Relaxed crystal structures

GdSbBr6 (R3), relaxed in r2SCAN+rVV10:
{"group": "R3", "cell": {"a": 7.084, "c": 18.936}, "sites": [["Sb", "3a", 0, 0, 0.172], ["Gd", "3a", 0, 0, 0.8395], ["Br", "9b", 0.3332, 0.3213, 0.0878], ["Br", "9b", 0.6635, 0.6756, 0.9233]]}

SbBr3 (Cmcm), relaxed in r2SCAN+rVV10:
{"group": "Cmcm", "cell": {"a": 3.999, "b": 12.836, "c": 8.875}, "sites": [["Sb", "4c", 0, 0.231, 0.25], ["Br", "4c", 0, 0.578, 0.25], ["Br", "8f", 0, 0.1456, 0.5643]]}

SbBr3 (R-3c), relaxed in r2SCAN+rVV10:
{"group": "R-3c", "cell": {"a": 6.807, "c": 19.115}, "sites": [["Sb", "6b", 0, 0, 0], ["Br", "18e", 0.3207, 0, 0.25]]}

Gd2SbO4Br (P4/mmm), relaxed in r2SCAN+rVV10:
{"group": "P4/mmm", "cell": {"a": 3.941, "c": 9.028}, "sites": [["Sb", "1a", 0, 0, 0], ["O", "4i", 0, 0.5, 0.1561], ["Gd", "2h", 0.5, 0.5, 0.2616], ["Br", "1b", 0, 0, 0.5]]}

SbBr3 (P63/mcm), relaxed in r2SCAN+rVV10:
{"group": "P6_3/mcm", "cell": {"a": 6.698, "c": 7.126}, "sites": [["Sb", "2b", 0, 0, 0], ["Br", "6g", 0.3278, 0, 0.25]]}
